Relaxed structures from a DFT study of (3-aminopropyl)triethoxysilane adsorbed on TiN(111), with a full layer of O in the places of the next N, and H on one O in three

They can include metastable forms and reference structures, such as a clean host or a free molecule. Learned potentials proposed many of the starting structures, and made any amorphous part.

A slab (C9H30N64O45SiTi84), relaxed in vdW-DF2 with the first 84 atoms held:
233
Lattice="14.0279 0 0 -7.014 12.1485 0 0 0 34.8432" pbc="T T F"
O 4.676 0 5.124
O 1.669 0.579 5.124
O 12.692 1.157 5.124
O 9.686 1.736 5.124
O 6.68 2.314 5.124
O 3.674 2.892 5.124
O 0.668 3.471 5.124
O -2.338 4.049 5.124
O 8.684 4.628 5.124
O 5.678 5.206 5.124
O 2.672 5.785 5.124
O -0.334 6.364 5.124
O -3.34 6.942 5.124
O 7.682 7.52 5.124
O 4.676 8.099 5.124
O 1.67 8.677 5.124
O -1.336 9.256 5.124
O -4.342 9.835 5.124
O 6.68 10.413 5.124
O 3.674 10.992 5.124
O 0.668 11.57 5.124
Ti 9.352 0 6.098
Ti 6.346 0.579 6.098
Ti 3.34 1.157 6.098
Ti 0.334 1.736 6.098
Ti 11.356 2.314 6.098
Ti 8.35 2.892 6.098
Ti 5.344 3.471 6.098
Ti 2.338 4.049 6.098
Ti -0.668 4.628 6.098
Ti 10.354 5.206 6.098
Ti 7.348 5.785 6.098
Ti 4.342 6.364 6.098
Ti 1.336 6.942 6.098
Ti -1.67 7.52 6.098
Ti -4.676 8.099 6.098
Ti 6.346 8.677 6.098
Ti 3.34 9.256 6.098
Ti 0.334 9.835 6.098
Ti -2.672 10.413 6.098
Ti -5.678 10.992 6.098
Ti 5.344 11.57 6.098
N 0 0 7.348
N 11.022 0.579 7.348
N 8.016 1.157 7.348
N 5.01 1.736 7.348
N 2.005 2.314 7.348
N -1.002 2.892 7.348
N 10.02 3.471 7.348
N 7.014 4.049 7.348
N 4.008 4.628 7.348
N 1.002 5.206 7.348
N -2.004 5.785 7.348
N 9.018 6.364 7.348
N 6.013 6.942 7.348
N 3.006 7.52 7.348
N 0 8.099 7.348
N -3.006 8.677 7.348
N 8.016 9.256 7.348
N 5.01 9.835 7.348
N 2.005 10.413 7.348
N -1.002 10.992 7.348
N -4.008 11.57 7.348
Ti 4.676 0 8.597
Ti 1.669 0.579 8.597
Ti 12.692 1.157 8.597
Ti 9.686 1.736 8.597
Ti 6.68 2.314 8.597
Ti 3.674 2.892 8.597
Ti 0.668 3.471 8.597
Ti -2.338 4.049 8.597
Ti 8.684 4.628 8.597
Ti 5.678 5.206 8.597
Ti 2.672 5.785 8.597
Ti -0.334 6.364 8.597
Ti -3.34 6.942 8.597
Ti 7.682 7.52 8.597
Ti 4.676 8.099 8.597
Ti 1.67 8.677 8.597
Ti -1.336 9.256 8.597
Ti -4.342 9.835 8.597
Ti 6.68 10.413 8.597
Ti 3.674 10.992 8.597
Ti 0.668 11.57 8.597
N 8.353 2.89 9.85
N 5.345 3.47 9.849
N 2.346 4.048 9.849
N 7.349 5.785 9.849
N 4.344 6.357 9.85
N 1.335 6.942 9.846
N -1.665 7.52 9.847
N 0.335 9.832 9.846
N 5.346 11.566 9.85
N 9.35 0.004 9.851
N 6.355 0.581 9.851
N 3.341 1.151 9.851
N 0.331 1.738 9.85
N 11.361 2.314 9.852
N -0.667 4.624 9.852
N 10.352 5.211 9.853
N -4.673 8.093 9.853
N 6.345 8.68 9.851
N 3.348 9.257 9.85
N -2.673 10.414 9.853
N -5.671 10.992 9.851
Ti 11.026 0.574 11.1
Ti 8.026 1.163 11.126
Ti 5.015 1.731 11.097
Ti 2.004 2.312 11.096
Ti -1.001 2.893 11.131
Ti 10.028 3.475 11.098
Ti 7.022 4.045 11.096
Ti 4.018 4.622 11.122
Ti 1.016 5.198 11.09
Ti -2.005 5.787 11.098
Ti 9.003 6.357 11.117
Ti 6.015 6.942 11.103
Ti 3.017 7.514 11.088
Ti 0.005 8.1 11.123
Ti -3.004 8.668 11.099
Ti 8.023 9.254 11.097
Ti 5.01 9.836 11.133
Ti 2.01 10.418 11.088
Ti -0.992 10.999 11.095
Ti -4.001 11.566 11.132
Ti -7.007 12.145 11.096
N 1.671 8.677 12.341
N 1.681 0.568 12.366
N 12.697 1.168 12.368
N 9.677 1.729 12.369
N 6.691 2.304 12.366
N 3.679 2.902 12.361
N 0.662 3.465 12.363
N -2.327 4.04 12.367
N 8.692 4.639 12.366
N 5.668 5.202 12.365
N 2.68 5.784 12.361
N -0.338 6.369 12.35
N -3.331 6.942 12.372
N 7.7 7.511 12.365
N 4.681 8.102 12.365
N -1.332 9.244 12.354
N -4.336 9.843 12.368
N 6.674 10.408 12.366
N 3.684 10.986 12.364
N 0.675 11.57 12.368
N -2.343 12.143 12.364
Ti 3.262 9.226 13.548
Ti 6.26 0.539 13.581
Ti 3.362 1.248 13.571
Ti 0.412 1.677 13.578
Ti 11.258 2.281 13.586
Ti 8.368 2.989 13.579
Ti 5.413 3.418 13.578
Ti 2.258 4.031 13.574
Ti -0.645 4.716 13.572
Ti 10.435 5.156 13.572
Ti 7.261 5.754 13.575
Ti 4.339 6.451 13.591
Ti 1.347 6.917 13.571
Ti -4.644 8.185 13.577
Ti 6.424 8.611 13.571
Ti 0.327 9.858 13.587
Ti -2.595 10.354 13.573
Ti -5.767 10.956 13.585
Ti 5.365 11.667 13.576
Ti 2.401 12.067 13.58
Ti -1.665 7.522 13.669
O 11.023 0.57 14.613
O 5.018 1.732 14.608
O 2.012 2.318 14.613
O 10.026 3.475 14.61
O 7.016 4.049 14.617
O 1.013 5.21 14.607
O -1.994 5.789 14.615
O 6.01 6.941 14.607
O 2.994 7.524 14.63
O 0.014 8.095 14.628
O -2.994 8.669 14.615
O 8.025 9.249 14.613
O 2.005 10.396 14.649
O -0.987 10.988 14.615
O -7.007 12.147 14.613
O 8.02 1.158 14.723
O -0.999 2.891 14.722
O 4.01 4.617 14.719
O 9.021 6.36 14.723
O 5.019 9.835 14.721
O -4.002 11.567 14.723
H 8.022 1.179 15.692
H -1.008 2.893 15.692
H 3.971 4.54 15.698
H 9.035 6.348 15.693
H 5.058 9.878 15.688
H -3.996 11.551 15.693
H 0.767 8.349 16.16
H 2.346 8.011 16.545
H 1.8 9.567 16.54
H 1.131 5.835 16.836
N 1.547 8.607 16.821
H 2.534 2.552 16.94
H 6.153 5.488 16.861
H 5.429 7.882 16.943
H 4.959 1.926 17.003
O 3.631 4.208 17.552
H 7.29 6.513 17.746
C 3.159 2.829 17.791
C 6.281 6.087 17.762
O 3.871 6.844 17.766
C 5.28 7.243 17.814
C 4.361 1.897 17.915
C 1.221 5.842 17.928
H 4.013 0.869 18.062
H -0.517 7.126 18.106
H 0.674 4.95 18.256
Si 3.027 5.547 18.342
C 1.181 8.44 18.276
C 0.495 7.082 18.523
H 0.511 9.259 18.537
H 6.204 5.439 18.637
H 2.553 2.813 18.704
H 5.42 7.838 18.723
H 4.985 2.171 18.77
H 2.102 8.538 18.849
H 0.39 6.972 19.605
O 3.106 5.348 19.988
H 4.911 4.29 20.159
C 4.203 4.832 20.792
H 5.363 6.671 20.857
H 3.765 4.117 21.493
C 4.902 5.963 21.549
H 5.684 5.555 22.194
H 4.186 6.503 22.17
